Relaxed surfaces of Zr2IrZn (P21/m)

Miller indices refer to the conventional cell with roughly a = 5.6 Å, b = 4.4 Å, c = 6.7 Å, beta = 114.2°. A slab's termination, or an adsorbate's site, needn't be the most stable one. Unless it was free, the lattice is the bulk crystal's, which may come from another functional.

A (100) slab (4 Ir, 4 Zn and 8 Zr atoms), relaxed in RPBE:
16
Lattice="4.3934 0 0 0 6.7969 0 0 0 24.2051" pbc="T T F"
Zn 1.098 3.847 7.432
Zr 1.098 6.745 8.205
Zr 3.295 2.399 8.651
Ir 3.295 5.126 8.772
Ir 1.098 1.72 10.274
Zr 1.098 4.429 10.354
Zr 3.295 0.098 10.923
Zn 3.295 2.928 11.536
Zn 1.098 6.184 12.669
Zr 1.098 2.217 13.282
Ir 3.295 0.595 13.931
Zr 3.295 4.682 13.852
Ir 1.098 3.986 15.434
Zr 1.098 6.713 15.554
Zr 3.295 2.367 16
Zn 3.295 5.265 16.773

A (100) slab with H added as an adsorbate (1 H, 8 Ir, 8 Zn and 16 Zr atoms), relaxed in RPBE with the first 16 atoms held:
33
Lattice="4.3934 6.7969 0 -4.3934 6.7969 0 0 0 24.2051" pbc="T T F"
Zn 1.098 3.847 6.182
Zn 1.098 10.644 6.182
Zr -3.295 6.745 6.955
Zr 1.098 6.745 6.955
Zr -1.098 2.399 7.401
Zr -1.098 9.196 7.401
Ir -1.098 5.126 7.522
Ir 3.295 5.126 7.522
Ir 1.098 1.72 9.024
Ir 1.098 8.517 9.024
Zr 1.098 4.429 9.104
Zr 1.098 11.226 9.104
Zr -1.098 6.894 9.673
Zr 3.295 6.894 9.673
Zn -1.098 2.928 10.286
Zn -1.098 9.725 10.286
Zn -3.294 6.179 11.417
Zn 1.096 6.195 11.421
Zr 1.11 9.012 12.027
Zr 1.08 2.219 12.052
Zr -1.078 4.673 12.609
Zr -1.125 11.483 12.6
Ir -1.099 7.389 12.674
Ir 3.297 7.38 12.7
Ir 1.101 3.966 14.231
Ir 1.107 10.791 14.182
Zr -3.251 6.711 14.27
Zr 1.12 6.716 14.359
Zr -1.098 9.125 14.744
Zr -1.198 2.333 14.802
Zn -1.092 5.257 15.53
Zn -1.09 11.889 15.496
H 2.268 7.586 15.851

A (100) slab with H added as an adsorbate (1 H, 8 Ir, 8 Zn and 16 Zr atoms), relaxed in RPBE with the first 16 atoms held:
33
Lattice="4.3934 6.7969 0 -4.3934 6.7969 0 0 0 24.2051" pbc="T T F"
Zn 1.098 3.847 6.182
Zn 1.098 10.644 6.182
Zr -3.295 6.745 6.955
Zr 1.098 6.745 6.955
Zr -1.098 2.399 7.401
Zr -1.098 9.196 7.401
Ir -1.098 5.126 7.522
Ir 3.295 5.126 7.522
Ir 1.098 1.72 9.024
Ir 1.098 8.517 9.024
Zr 1.098 4.429 9.104
Zr 1.098 11.226 9.104
Zr -1.098 6.894 9.673
Zr 3.295 6.894 9.673
Zn -1.098 2.928 10.286
Zn -1.098 9.725 10.286
Zn 1.098 6.205 11.392
Zn -3.295 6.136 11.458
Zr 1.098 9.02 11.996
Zr 1.098 2.191 12.063
Zr -1.033 4.661 12.613
Zr -1.164 11.458 12.613
Ir -1.074 7.38 12.689
Ir 3.271 7.38 12.689
Ir 1.098 10.88 14.116
Ir 1.098 3.891 14.238
Zr 1.098 6.656 14.33
Zr -3.295 6.753 14.307
Zr -1.257 2.309 14.782
Zr -0.94 9.106 14.782
Zn -1.116 5.207 15.511
Zn 3.313 5.207 15.511
H 1.098 8.278 15.61

A (100) slab with H added as an adsorbate (1 H, 8 Ir, 8 Zn and 16 Zr atoms), relaxed in RPBE with the first 16 atoms held:
33
Lattice="4.3934 6.7969 0 -4.3934 6.7969 0 0 0 24.2051" pbc="T T F"
Zn 1.098 3.847 6.182
Zn 1.098 10.644 6.182
Zr -3.295 6.745 6.955
Zr 1.098 6.745 6.955
Zr -1.098 2.399 7.401
Zr -1.098 9.196 7.401
Ir -1.098 5.126 7.522
Ir 3.295 5.126 7.522
Ir 1.098 1.72 9.024
Ir 1.098 8.517 9.024
Zr 1.098 4.429 9.104
Zr 1.098 11.226 9.104
Zr -1.098 6.894 9.673
Zr 3.295 6.894 9.673
Zn -1.098 2.928 10.286
Zn -1.098 9.725 10.286
Zn 1.098 6.234 11.383
Zn -3.295 6.087 11.479
Zr 1.098 2.16 11.994
Zr 1.098 9.039 12.041
Zr -1.034 4.667 12.61
Zr -1.163 11.464 12.61
Ir -1.092 7.374 12.669
Ir 3.289 7.374 12.669
Ir 1.098 10.805 14.168
Ir 1.098 3.933 14.28
Zr -3.295 6.74 14.328
Zr 1.098 6.65 14.309
Zr -1.161 2.333 14.752
Zr -1.036 9.13 14.752
H 1.098 2.221 15.223
Zn -1.115 5.238 15.533
Zn 3.312 5.238 15.533
